Relaxed structures from a DFT study of these cases:
- the reaction O-H* + Ru(EtCp)2 → O-Ru(EtCp)* + EtCpH (Ru(EtCp)2 = bis(ethylcyclopentadienyl)ruthenium) at a full inhibitor layer of hexamethyldisilazane (bound by SiMe3(NHSiMe3) + H* → SiC3H9* + SiC3H11N; 2.8 per nm²), less one molecule per cell, on amorphous SiO2 with 4.1 OH per nm²
- bis(ethylcyclopentadienyl)ruthenium adsorbed on a full inhibitor layer of hexamethyldisilazane (bound by SiMe3(NHSiMe3) + H* → SiC3H9* + SiC3H11N; 2.8 per nm²), less one molecule per cell, on amorphous SiO2 with 4.1 OH per nm²
- the reaction O-[C3H9Si]* + Ru(EtCp)2 → O-Ru(EtCp)* + [C3H9Si]EtCp (Ru(EtCp)2 = bis(ethylcyclopentadienyl)ruthenium) at a full inhibitor layer of hexamethyldisilazane (bound by SiMe3(NHSiMe3) + H* → SiC3H9* + SiC3H11N; 2.8 per nm²), less one molecule per cell, on amorphous SiO2 with 4.1 OH per nm²
- the reaction O-[C3H9Si]* + Ru(EtCp)2 → O-Ru(EtCp)* + [C3H9Si]EtCp (Ru(EtCp)2 = bis(ethylcyclopentadienyl)ruthenium) at a full inhibitor layer of hexamethyldisilazane (bound by SiMe3(NHSiMe3) + H* → SiC3H9* + SiC3H11N; 2.8 per nm²) on amorphous SiO2 with 4.1 OH per nm²
- bis(ethylcyclopentadienyl)ruthenium adsorbed on a full inhibitor layer of hexamethyldisilazane (bound by SiMe3(NHSiMe3) + H* → SiC3H9* + SiC3H11N; 2.8 per nm²) on amorphous SiO2 with 4.1 OH per nm²
- the reaction O-H* + Ru(EtCp)2 → O-Ru(EtCp)* + EtCpH (Ru(EtCp)2 = bis(ethylcyclopentadienyl)ruthenium) at a full inhibitor layer of hexamethyldisilazane (bound by SiMe3(NHSiMe3) + H* → SiC3H9* + SiC3H11N; 2.8 per nm²) on amorphous SiO2 with 4.1 OH per nm²

They can include metastable forms and reference structures, such as a clean host or a free molecule. Learned potentials proposed many of the starting structures, and made any amorphous part.

A slab (C9H36O60Si32), relaxed in r2SCAN+rVV10 with the first 34 atoms held:
137
Lattice="12.0481 0 0 -0.1842 12.0409 0 0 0 27.5" pbc="T T F"
H 6.495 8.504 6
H 1.397 2.37 6.221
H 5.891 4.253 6.189
H 11.44 11.547 6.235
O 0.269 11.591 6.618
O 0.771 2.226 6.933
O 8.161 3.645 7.092
H 10.633 4.226 7.212
Si 6.606 3.958 7.436
Si 6.571 8.685 7.449
Si 0.771 0.764 7.654
O 7.192 10.182 7.743
H 2.94 4.14 7.884
Si 9.444 3.98 8.027
O 5.941 2.668 8.148
O 7.549 7.546 8.092
O 5.076 8.57 8.086
O 2.237 0.405 8.21
O 6.488 5.182 8.481
O 9.145 0.083 8.704
O 11.695 0.874 8.784
O 9.067 5.368 8.81
O 3.884 10.753 8.875
O 9.703 2.679 8.951
Si 7.654 6.183 8.968
Si 7.948 10.878 9
Si 3.326 0.06 9.347
Si 10.2 1.178 9.301
Si 4.285 9.267 9.312
O 8.806 9.659 9.647
O 2.968 8.441 9.835
O 6.863 11.426 10.101
O 5.329 9.28 10.562
O 2.308 11.819 10.685
Si 3.023 4.303 9.332
O 3.038 5.897 9.466
O 4.473 1.161 9.663
Si 5.365 2.512 9.66
O 4.386 3.74 9.994
O 1.808 3.615 10.16
O 7.309 6.461 10.519
Si 2.861 7.024 10.58
O 6.561 2.626 10.765
O 10.331 1.069 10.903
Si 9.208 9.475 11.212
O 1.417 6.782 11.28
O 10.692 10.017 11.475
O 11.752 3.24 11.565
O 4.137 7.043 11.593
Si 1.322 3.324 11.68
O 9.019 7.961 11.725
Si 7.109 11.47 11.713
O 9.072 3.16 11.806
Si 10.484 2.316 11.921
Si 4.975 8.411 11.928
Si 7.605 2.439 11.985
Si 7.669 7.092 11.959
Si 1.997 0.297 12.133
O 7.918 0.864 12.087
O 8.189 10.357 12.087
O 1.991 1.934 12.218
O 0.299 11.858 12.355
O 6.414 7.974 12.521
O 1.703 4.587 12.656
O 5.874 11.248 12.732
Si 1.181 6.14 12.757
Si 11.383 10.646 12.796
O 3.986 9.263 12.879
O 7.971 5.945 13.04
O 2.734 11.625 13.26
O 10.704 1.83 13.431
O 11.721 6.144 13.355
O 0.222 9.419 13.365
O 7.097 2.877 13.459
H 9.425 3.858 13.619
O 1.932 7.23 13.717
O 10.269 11.285 13.804
Si 3.359 10.295 13.961
Si 1.131 8.517 14.36
Si 5.936 11.335 14.379
Si 10.21 0.709 14.5
H 4.198 3.287 14.536
O 9.427 4.273 14.49
Si 8.618 5.696 14.502
O 6.132 0.852 14.784
Si 7.284 1.978 14.826
H 5.041 4.823 14.782
O 9.706 6.858 14.84
O 8.701 1.181 14.901
Si 11.292 6.54 14.906
O 2.274 9.524 14.895
O 4.535 10.763 14.946
O 7.164 10.525 14.996
H 0.754 3.096 15.055
C 4.455 4.046 15.279
O 0.083 7.851 15.399
H 1.922 1.879 15.563
H 3.521 4.501 15.617
O 7.527 5.651 15.682
H 9.645 9.075 15.727
O 11.109 0.708 15.818
H 11.197 4.554 15.839
C 1.169 2.584 15.927
H 7.369 4.738 15.974
O 11.679 5.379 15.961
O 6.946 2.915 16.102
H 6.609 7.755 16.286
H 1.675 3.338 16.532
C 9.349 9.649 16.604
Si 7.54 10.042 16.557
H 9.962 10.552 16.641
H 4.39 1.037 16.716
Si 5.404 3.319 16.705
Si 11.913 1.675 16.894
H 9.983 3.247 16.941
H 5.405 8.881 16.934
C 6.458 8.59 16.971
C 4.545 1.842 17.436
H 7.884 0.318 17.463
H 9.587 9.047 17.486
C 10.65 2.799 17.683
H 6.079 5.511 17.695
C 7.154 11.448 17.72
H 6.087 11.678 17.722
H 1.16 11.903 17.681
H 3.565 2.161 17.8
H 6.671 8.226 17.98
C 5.703 4.555 18.061
C 0.636 0.548 18.152
H 5.097 1.445 18.291
H 11.109 3.605 18.258
H 10.016 2.22 18.36
H 4.763 4.747 18.586
H 7.432 11.172 18.741
H 11.74 11.99 18.66
H 6.413 4.162 18.792
H 1.177 1.114 18.915

A slab (C9H36O60Si32), relaxed in r2SCAN+rVV10 with the first 34 atoms held:
137
Lattice="12.0481 0 0 -0.1842 12.0409 0 0 0 27.5" pbc="T T F"
H 6.495 8.504 6
H 1.397 2.37 6.221
H 5.891 4.253 6.189
H 11.44 11.547 6.235
O 0.269 11.591 6.618
O 0.771 2.226 6.933
O 8.161 3.645 7.092
H 10.633 4.226 7.212
Si 6.606 3.958 7.436
Si 6.571 8.685 7.449
Si 0.771 0.764 7.654
O 7.192 10.182 7.743
H 2.94 4.14 7.884
Si 9.444 3.98 8.027
O 5.941 2.668 8.148
O 7.549 7.546 8.092
O 5.076 8.57 8.086
O 2.237 0.405 8.21
O 6.488 5.182 8.481
O 9.145 0.083 8.704
O 11.695 0.874 8.784
O 9.067 5.368 8.81
O 3.884 10.753 8.875
O 9.703 2.679 8.951
Si 7.654 6.183 8.968
Si 7.948 10.878 9
Si 3.326 0.06 9.347
Si 10.2 1.178 9.301
Si 4.285 9.267 9.312
O 8.806 9.659 9.647
O 2.968 8.441 9.835
O 6.863 11.426 10.101
O 5.329 9.28 10.562
O 2.308 11.819 10.685
Si 3.023 4.304 9.332
O 3.041 5.898 9.465
O 4.474 1.161 9.663
Si 5.365 2.511 9.661
O 4.385 3.74 9.994
O 1.807 3.617 10.16
O 7.31 6.46 10.52
Si 2.862 7.024 10.58
O 6.56 2.626 10.767
O 10.33 1.067 10.903
Si 9.208 9.475 11.212
O 1.418 6.783 11.279
O 10.691 10.018 11.475
O 11.75 3.238 11.563
O 4.138 7.043 11.593
Si 1.321 3.324 11.679
O 9.019 7.961 11.725
Si 7.107 11.469 11.713
O 9.072 3.158 11.806
Si 10.484 2.314 11.921
Si 4.976 8.411 11.928
Si 7.604 2.438 11.986
Si 7.67 7.091 11.96
Si 1.998 0.297 12.132
O 7.917 0.863 12.087
O 8.187 10.356 12.087
O 1.99 1.934 12.215
O 0.3 11.856 12.356
O 6.415 7.974 12.52
O 1.697 4.587 12.657
O 5.871 11.248 12.73
Si 1.178 6.14 12.755
Si 11.385 10.643 12.796
O 3.986 9.263 12.879
O 7.971 5.946 13.042
O 11.717 6.15 13.349
O 2.735 11.625 13.258
O 10.706 1.827 13.431
O 0.224 9.414 13.36
O 7.101 2.877 13.463
H 9.419 3.859 13.612
O 1.932 7.227 13.717
O 10.272 11.283 13.805
Si 3.358 10.294 13.96
Si 1.132 8.515 14.359
Si 5.934 11.336 14.377
Si 10.213 0.707 14.501
O 9.432 4.274 14.484
Si 8.619 5.695 14.503
H 4.118 3.277 14.62
O 6.13 0.852 14.782
Si 7.286 1.974 14.828
H 5.063 4.766 14.766
O 9.705 6.858 14.841
O 8.702 1.177 14.9
Si 11.292 6.541 14.903
O 2.272 9.524 14.893
O 4.535 10.761 14.945
H 0.761 3.065 15.012
O 7.163 10.525 14.99
C 4.455 4.047 15.32
O 0.082 7.852 15.398
H 1.949 1.889 15.565
H 3.565 4.57 15.679
O 7.53 5.646 15.684
H 9.648 9.091 15.698
O 11.112 0.709 15.819
H 11.204 4.549 15.82
C 1.176 2.587 15.901
O 11.683 5.375 15.95
H 7.371 4.732 15.972
O 6.954 2.907 16.109
H 6.622 7.746 16.298
H 1.661 3.367 16.488
C 9.352 9.639 16.59
Si 7.543 10.039 16.55
H 4.375 1.048 16.723
Si 5.421 3.313 16.732
H 9.966 10.54 16.654
Si 11.932 1.677 16.883
H 5.404 8.882 16.899
H 9.979 3.217 16.954
C 6.456 8.593 16.965
H 7.922 0.308 17.446
C 4.552 1.837 17.455
H 9.587 9.011 17.453
C 10.673 2.794 17.688
H 6.137 5.488 17.731
C 7.169 11.453 17.707
H 6.107 11.707 17.688
H 1.213 11.926 17.656
H 3.58 2.168 17.832
H 6.645 8.247 17.984
C 0.678 0.555 18.132
C 5.75 4.537 18.094
H 11.129 3.62 18.237
H 5.104 1.418 18.298
H 10.067 2.215 18.39
H 4.823 4.742 18.635
H 11.794 11.983 18.64
H 7.425 11.183 18.735
H 6.466 4.127 18.811
H 1.212 1.128 18.894

A slab (C23H54O60RuSi32), relaxed in r2SCAN+rVV10 with the first 34 atoms held:
170
Lattice="12.0481 0 0 -0.1842 12.0409 0 0 0 30" pbc="T T F"
H 6.495 8.504 6
H 1.397 2.37 6.221
H 5.891 4.253 6.189
H 11.44 11.547 6.236
O 0.269 11.591 6.618
O 0.771 2.226 6.933
O 8.161 3.645 7.092
H 10.633 4.226 7.212
Si 6.606 3.958 7.436
Si 6.571 8.685 7.449
Si 0.771 0.764 7.654
O 7.192 10.182 7.744
H 2.94 4.14 7.884
Si 9.444 3.98 8.027
O 5.941 2.668 8.148
O 7.549 7.546 8.092
O 5.076 8.57 8.086
O 2.237 0.405 8.21
O 6.488 5.182 8.481
O 9.145 0.083 8.704
O 11.695 0.874 8.784
O 9.067 5.368 8.81
O 3.884 10.753 8.875
O 9.703 2.679 8.951
Si 7.654 6.183 8.968
Si 7.948 10.878 9.001
Si 3.326 0.06 9.346
Si 10.2 1.178 9.301
Si 4.285 9.267 9.312
O 8.806 9.659 9.647
O 2.968 8.441 9.835
O 6.863 11.426 10.101
O 5.329 9.28 10.562
O 2.308 11.819 10.685
Si 3.022 4.302 9.329
O 3.059 5.894 9.495
O 4.485 1.152 9.665
Si 5.373 2.506 9.673
O 4.374 3.721 10
O 1.772 3.63 10.115
O 7.269 6.472 10.506
Si 2.851 7.034 10.588
O 6.546 2.622 10.817
O 10.305 1.053 10.902
Si 9.2 9.443 11.207
O 1.387 6.831 11.253
O 10.68 9.981 11.449
O 11.71 3.233 11.532
Si 1.276 3.346 11.632
O 4.101 7.075 11.635
O 8.994 7.928 11.719
Si 7.105 11.425 11.73
O 9.067 3.103 11.888
Si 7.62 7.093 11.948
Si 4.946 8.443 11.938
Si 10.495 2.26 11.962
Si 7.593 2.384 12.038
Si 1.938 0.344 12.081
O 7.911 0.816 12.078
O 8.196 10.321 12.101
O 1.973 1.97 12.164
O 0.234 11.911 12.193
O 6.39 8.004 12.517
O 1.654 4.621 12.586
Si 1.126 6.159 12.709
Si 11.428 10.652 12.711
O 5.932 11.178 12.827
O 3.952 9.337 12.86
O 7.852 5.917 13.016
O 0.39 9.458 13.146
O 11.647 6.198 13.263
O 2.593 11.664 13.257
O 10.823 1.77 13.446
H 9.436 3.906 13.481
O 7.108 2.726 13.553
O 1.89 7.197 13.72
O 10.427 11.234 13.844
Si 3.268 10.354 13.924
Si 1.116 8.541 14.257
O 9.489 4.32 14.356
Si 8.574 5.666 14.441
Si 5.903 11.18 14.48
Si 10.45 0.668 14.611
H 0.372 3.044 14.628
O 9.586 6.913 14.741
Si 11.182 6.639 14.786
H 5.645 7.097 14.81
O 8.871 1.045 14.87
Si 7.464 1.813 14.886
O 2.24 9.518 14.877
O 4.371 10.923 14.923
O 6.372 0.632 14.99
H 1.928 2.312 14.978
H 4.335 2.964 15.133
H 1.727 4.053 15.146
O -0.059 7.993 15.223
H 4.179 8.009 15.199
O 6.759 10.034 15.226
C 1.234 3.094 15.294
H 5.041 4.568 15.356
C 5.121 7.637 15.598
H 9.924 9.69 15.56
O 7.536 5.49 15.658
H 1.672 12.005 15.848
O 11.293 0.763 15.933
C 4.612 3.712 15.881
H 7.484 4.553 15.916
H 11.163 4.719 15.878
O 11.599 5.578 15.924
O 7.246 2.747 16.194
H 3.695 4.046 16.367
H 4.874 6.902 16.371
Si 6.181 8.946 16.391
H 10.317 3.176 16.506
C 9.954 9.929 16.608
H 8.377 7.752 16.704
H 8.542 11.654 16.774
C 1.417 12.011 16.898
H 4.736 0.774 17.146
Si 0.71 2.857 17.072
Si 5.835 3.009 17.086
C 7.557 8.114 17.318
H 4.28 10.298 17.341
C 9.184 10.941 17.27
C 10.922 3.101 17.414
H 1.723 9.886 17.424
H 11.399 8.455 17.459
C 10.711 9.27 17.616
Ru 11.297 11.345 17.603
C 1.438 1.221 17.719
H 1.439 5.143 17.708
C 5.2 9.843 17.703
C 1.42 10.882 17.712
H 7.106 7.245 17.804
C 5.247 1.423 17.859
H 10.545 2.211 17.915
H 2.463 1.542 17.999
H 10.732 3.975 18.044
H 6.699 5.139 18.019
C 1.575 4.152 18.15
H 7.959 8.759 18.097
H 5.802 10.623 18.177
H 6.083 0.864 18.285
H 2.648 3.976 18.264
C 6.313 4.204 18.426
H 8.306 1.278 18.496
H 4.943 9.12 18.484
H 4.558 1.641 18.681
C 9.416 10.898 18.674
C 0.733 0.62 18.917
C 10.382 9.861 18.877
C 0.887 11.284 18.984
H 7.083 3.773 19.071
H 5.447 4.439 19.051
H 1.143 4.184 19.154
C 8.656 1.076 19.51
H 9.59 1.619 19.644
H 10.766 9.558 19.84
C 8.68 11.627 19.752
H 11.855 2.301 19.869
H 0.81 10.65 19.856
H 7.705 11.134 19.866
C 0.357 1.396 20.142
H 7.921 1.481 20.208
H 2.273 2.397 20.391
H 9.202 11.476 20.701
H 11.726 0.794 20.755
C 1.586 1.781 20.974
H 2.128 0.889 21.295
H 1.301 2.347 21.863

A slab (C13H36O60RuSi31), relaxed in r2SCAN+rVV10 with the first 34 atoms held:
141
Lattice="12.0481 0 0 -0.1842 12.0409 0 0 0 30" pbc="T T F"
H 6.495 8.504 6
H 1.397 2.37 6.221
H 5.891 4.253 6.189
H 11.44 11.547 6.235
O 0.269 11.591 6.618
O 0.771 2.226 6.933
O 8.161 3.645 7.092
H 10.633 4.226 7.212
Si 6.606 3.958 7.436
Si 6.571 8.685 7.449
Si 0.771 0.764 7.654
O 7.192 10.182 7.744
H 2.94 4.14 7.884
Si 9.444 3.98 8.027
O 5.941 2.668 8.148
O 7.549 7.546 8.092
O 5.076 8.57 8.086
O 2.237 0.405 8.21
O 6.488 5.182 8.481
O 9.145 0.083 8.704
O 11.695 0.874 8.784
O 9.067 5.368 8.81
O 3.884 10.753 8.875
O 9.703 2.679 8.951
Si 7.654 6.183 8.968
Si 7.948 10.878 9.001
Si 3.326 0.06 9.346
Si 10.2 1.178 9.301
Si 4.285 9.267 9.312
O 8.806 9.659 9.647
O 2.968 8.441 9.835
O 6.863 11.426 10.101
O 5.329 9.28 10.562
O 2.308 11.819 10.685
Si 3.025 4.303 9.328
O 3.058 5.899 9.446
O 4.473 1.16 9.661
Si 5.361 2.511 9.656
O 4.384 3.738 9.995
O 1.808 3.62 10.153
O 7.315 6.458 10.522
Si 2.867 7.018 10.564
O 6.558 2.626 10.754
O 10.32 1.07 10.904
O 1.412 6.769 11.235
Si 9.201 9.484 11.221
O 11.741 3.24 11.53
O 10.669 10.044 11.523
O 4.136 7.036 11.586
Si 1.31 3.32 11.667
O 9.018 7.967 11.727
Si 7.097 11.472 11.714
O 9.055 3.165 11.799
Si 10.472 2.327 11.911
Si 4.974 8.403 11.924
Si 7.591 2.44 11.978
Si 7.673 7.09 11.962
Si 1.992 0.292 12.134
O 7.905 0.866 12.088
O 8.17 10.356 12.094
O 1.98 1.931 12.208
O 0.298 11.851 12.365
O 6.412 7.965 12.52
O 1.677 4.587 12.644
Si 1.157 6.14 12.711
O 5.857 11.25 12.727
Si 11.36 10.673 12.847
O 3.983 9.251 12.876
O 7.985 5.951 13.047
O 11.683 6.167 13.278
O 2.728 11.608 13.256
O 10.695 1.871 13.426
O 7.058 2.883 13.443
O 0.165 9.426 13.434
H 9.374 3.809 13.626
O 1.904 7.231 13.672
O 10.288 11.351 13.872
Si 3.348 10.277 13.959
Si 1.109 8.495 14.365
Si 5.92 11.333 14.372
Si 10.213 0.793 14.544
H 4.129 3.039 14.472
O 9.381 4.228 14.496
Si 8.601 5.664 14.514
H 4.732 4.686 14.703
O 6.105 0.849 14.78
Si 7.246 1.988 14.811
O 8.668 1.216 14.886
Si 11.307 6.471 14.86
O 9.72 6.784 14.895
O 2.266 9.493 14.888
O 4.526 10.745 14.944
O 7.157 10.53 14.985
C 4.268 3.835 15.208
O 0.096 7.765 15.405
H 3.275 4.148 15.543
H 11.316 4.39 15.58
O 7.488 5.636 15.676
H 9.658 9.058 15.672
O 11.759 5.223 15.793
O 11.084 0.923 15.877
H 7.28 4.723 15.939
O 6.859 2.93 16.08
H 6.605 7.767 16.257
Si 7.563 10.038 16.531
C 9.371 9.634 16.55
H 9.984 10.538 16.579
Si 5.288 3.261 16.653
H 4.418 0.929 16.781
C 6.481 8.591 16.961
H 5.429 8.888 16.958
H 9.617 9.035 17.431
H 8.036 0.27 17.475
C 4.522 1.774 17.462
H 10.117 4.477 17.51
H 5.799 5.553 17.508
Ru 11 1.776 17.604
C 7.226 11.445 17.71
H 6.179 11.752 17.687
H 3.519 2.054 17.8
H 0.944 4.407 17.754
C 5.494 4.596 17.933
H 6.722 8.207 17.956
H 8.338 2.545 18.145
C 10.287 3.655 18.189
H 5.085 1.452 18.34
H 4.537 4.748 18.442
C 9.342 2.633 18.533
H 6.226 4.311 18.692
H 7.457 11.133 18.733
C 0.721 4.202 18.803
C 11.517 3.393 18.89
H 11.844 6.136 19.117
H 1.549 3.615 19.211
C 9.988 1.741 19.454
H 1.519 6.1 19.487
C 0.592 5.53 19.552
C 11.31 2.223 19.68
H 9.558 0.842 19.87
H 0.018 1.739 20.281
H 0.359 5.371 20.607
